Relaxed structures from a DFT study of the aqueous equilibrium [WO2F(OH)2(H2O)]⁻ ⇌ [WO3F(OH)]²⁻ + H2O + H⁺

They can include metastable forms and fragments. Learned potentials proposed many of the starting structures.

A dissolved species (1 F, 1 H, 4 O and 1 W atoms, charge -2, singlet), relaxed in B3LYP-D4 in a continuum of water:
7
pbc="F F F"
W 0.222 0.452 -0.058
F 0.652 -1.531 -0.62
O 1.81 0.504 0.741
O -1.304 -0.638 0.655
O -0.585 1.882 0.631
O 0.36 0.9 -1.775
H -1.155 -1.569 0.428

A dissolved species (1 F, 3 H, 5 O and 1 W atoms, charge -2, singlet), relaxed in B3LYP-D4 in a continuum of water:
10
pbc="F F F"
W -0.022 -0.47 -0.348
F 1.032 1.336 -0.378
O -1.592 0.566 -1.058
O 0.469 -0.753 -2.028
O -0.643 0.397 1.444
O 1.674 -1.03 0.555
O -0.809 -1.978 0.1
H -2.109 0.948 -0.333
H -0.342 1.313 1.521
H 2.342 -0.328 0.525

A dissolved species (1 F, 3 H, 5 O and 1 W atoms, charge -2, singlet), relaxed in B3LYP-D4 in a continuum of water:
10
pbc="F F F"
W -0.771 0.395 -0.48
F 0.862 1.569 0.054
O -0.033 0.311 -2.116
O -0.606 0.151 1.559
O -1.901 1.754 -0.585
O -1.845 -1.029 -0.49
O 1.065 -1.373 -0.137
H 0.086 0.732 1.904
H 1.907 -1.087 -0.526
H 1.235 -1.422 0.818

A dissolved species (1 F, 1 H, 4 O and 1 W atoms, charge -2, singlet), relaxed in B3LYP-D4 in a continuum of water:
7
pbc="F F F"
W 0.268 0.17 0.087
F 2.077 0.676 0.877
O 0.161 1.838 -0.549
O 1.106 -1.115 -0.834
O -0.278 -0.212 1.747
O -1.514 -0.224 -0.734
H -1.82 -1.133 -0.594

A dissolved species (1 F, 3 H, 5 O and 1 W atoms, charge -2, singlet), relaxed in B3LYP-D4 in a continuum of water:
10
pbc="F F F"
W -0.343 0.074 -0.341
F 1.297 0.051 -1.578
O 0.03 2.031 -0.039
O -1.38 0.549 -1.699
O -1.515 -0.208 0.941
O 1.242 -0.107 1.034
O -0.185 -1.888 -0.745
H 0.689 2.14 0.662
H -0.743 -2.433 -0.172
H 0.909 -0.21 1.937

A dissolved species with 12 outer waters (1 F, 25 H, 16 O and 1 W atoms, charge -2, singlet), relaxed in B3LYP-D4 in a continuum of water:
43
pbc="F F F"
W 0.667 0.011 1.016
F 1.048 -1.758 -0.237
O 1.891 -0.674 2.097
O -1.125 -0.812 0.805
O -0.018 1.325 2.003
O 1.42 0.908 -0.312
H -1.167 -1.746 0.487
O -3.301 -0.464 2.427
H -3.866 0.172 1.962
H -2.522 -0.586 1.83
O -1.98 2.845 0.805
H -1.28 2.339 1.283
H -2.335 2.19 0.167
O 0.224 -1.352 -2.832
H 0.562 -1.518 -1.926
H 0.041 -0.383 -2.833
O 4.463 -0.785 1.111
H 4.274 -1.299 0.293
H 3.578 -0.736 1.545
O -2.161 -2.634 -2.581
H -2.831 -1.959 -2.394
H -1.326 -2.121 -2.746
O 4.902 1.82 0.349
H 4.768 0.877 0.619
H 5.84 1.991 0.514
O 3.532 -2.164 -1.126
H 2.601 -2.066 -0.815
H 3.701 -3.118 -1.116
O -0.305 1.362 -2.475
H 0.325 1.332 -1.72
H -1.177 1.213 -2.049
O -2.58 0.737 -0.948
H -2.126 0.092 -0.353
H -3.424 0.329 -1.192
O -1.1 -3.432 -0.129
H -0.174 -3.148 -0.264
H -1.536 -3.251 -0.995
O -0.466 4.614 -0.665
H -1.064 5.325 -0.937
H -1.037 3.992 -0.147
O -1.637 0.948 4.226
H -0.974 1.129 3.522
H -2.328 0.455 3.732

A dissolved species with 12 outer waters (1 F, 25 H, 16 O and 1 W atoms, charge -2, singlet), relaxed in B3LYP-D4 in a continuum of water:
43
pbc="F F F"
W -0.631 0.257 -0.718
F -0.056 -1.347 -1.942
O 1.103 0.442 -0.347
O -1.675 -1.208 0.015
O -1.352 1.385 0.483
O -1.081 1.094 -2.23
H -1.257 -2.105 -0.035
O 3.088 -1.379 -0.85
H 2.364 -0.719 -0.71
H 3.589 -1.368 -0.02
O 1.74 -0.169 2.251
H 1.595 0.077 1.304
H 2.654 0.075 2.455
O -3.814 2.513 -0.179
H -3.434 3.025 -0.922
H -3.021 2.04 0.16
O 0.462 -2.614 2.774
H 0.994 -1.812 2.579
H -0.368 -2.254 3.165
O 1.898 -3.836 -1.179
H 2.354 -2.966 -1.055
H 2.509 -4.493 -0.815
O -0.557 4.007 0.292
H -0.819 3.065 0.439
H -1.048 4.507 0.962
O -2.021 3.703 -2.132
H -1.71 2.776 -2.257
H -1.506 3.996 -1.351
O -0.669 1.01 3.101
H 0.243 0.674 2.958
H -0.982 1.189 2.18
O -1.843 -1.371 3.729
H -1.478 -0.465 3.551
H -1.966 -1.409 4.689
O -0.422 -3.628 0.355
H 0.385 -3.726 -0.202
H -0.082 -3.311 1.227
O 0.937 1.951 -3.876
H 1.566 2.434 -3.32
H 0.206 1.694 -3.26
O 1.604 -0.815 -3.99
H 1.483 0.157 -4.037
H 1.017 -1.074 -3.244

A dissolved species with 12 outer waters (1 F, 27 H, 17 O and 1 W atoms, charge -2, singlet), relaxed in B3LYP-D4 in a continuum of water:
46
pbc="F F F"
W -0.679 -0.552 -0.174
F 0.707 1.136 -0.187
O -2.01 0.895 -0.568
O -0.359 -0.736 -1.903
O -0.814 0.139 1.795
O 0.95 -1.48 0.41
O -1.811 -1.844 0.174
H -2.38 1.375 0.201
H -0.03 0.606 2.133
H 1.739 -1.375 -0.179
O 1.752 1.575 2.209
H 1.584 2.486 2.49
H 1.464 1.53 1.265
O 3.138 -1.204 -1.228
H 3.75 -0.568 -0.828
H 2.766 -0.74 -2.017
O -4.089 0.028 -2.131
H -3.34 0.343 -1.568
H -4.182 0.711 -2.811
O 1.767 -0.449 -6.045
H 2.687 -0.628 -6.29
H 1.795 -0.287 -5.071
O 2.082 -1.218 2.844
H 2.036 -0.248 2.935
H 1.671 -1.365 1.952
O -2.776 1.974 1.947
H -2.375 2.847 2.072
H -2.023 1.33 2.04
O 1.803 -0.002 -3.33
H 0.959 -0.303 -2.903
H 1.817 0.959 -3.121
O 0.122 -2.757 4.085
H 0.838 -2.184 3.723
H -0.664 -2.163 4.121
O 1.354 2.53 -2.297
H 1.952 3.259 -2.079
H 1.164 2.063 -1.442
O -0.981 -4.032 1.813
H -0.554 -3.611 2.594
H -1.272 -3.281 1.257
O -1.478 2.63 -2.659
H -0.504 2.715 -2.638
H -1.674 2.021 -1.908
O -2.068 -1.095 3.8
H -2.219 -0.413 4.471
H -1.617 -0.619 3.046

A dissolved species with 12 outer waters (1 F, 27 H, 17 O and 1 W atoms, charge -2, singlet), relaxed in B3LYP-D4 in a continuum of water:
46
pbc="F F F"
W -0.801 0.377 -0.259
F -0.628 2.297 -1.063
O -2.745 0.57 -0.68
O -0.51 -0.284 -1.881
O -1.275 1.601 1.392
O 1.082 0.655 0.214
O -0.959 -1.053 0.761
H -3.306 0.736 0.103
H -1.15 2.542 1.202
H 1.677 1.167 -0.388
O 2.796 1.859 -1.553
H 2.574 2.787 -1.72
H 2.423 1.366 -2.329
O -2.452 -1.331 3.094
H -1.985 -1.368 2.23
H -1.903 -0.686 3.586
O 1.864 -0.046 2.722
H 1.64 0.202 1.79
H 1.049 0.189 3.221
O -3.699 -1.688 -1.887
H -4.663 -1.634 -1.818
H -3.372 -0.861 -1.451
O 1.586 0.403 -3.518
H 0.799 0.145 -2.981
H 2.08 -0.442 -3.637
O -0.609 0.7 3.801
H -0.673 1.401 4.466
H -0.856 1.128 2.929
O -3.837 0.996 2.021
H -2.925 1.36 1.885
H -3.641 0.124 2.418
O 0.55 -2.841 -2.114
H 0.69 -3.076 -1.169
H 0.114 -1.959 -2.068
O 0.773 -3.176 0.655
H 0.13 -2.438 0.781
H 0.33 -3.957 1.018
O 2.768 -2.11 -3.516
H 1.998 -2.467 -3.001
H 2.762 -2.6 -4.352
O 3.938 1.523 3.562
H 4.404 0.999 4.229
H 3.186 0.946 3.27
O 0.175 2.981 -3.534
H 0.73 2.227 -3.798
H -0.129 2.736 -2.63
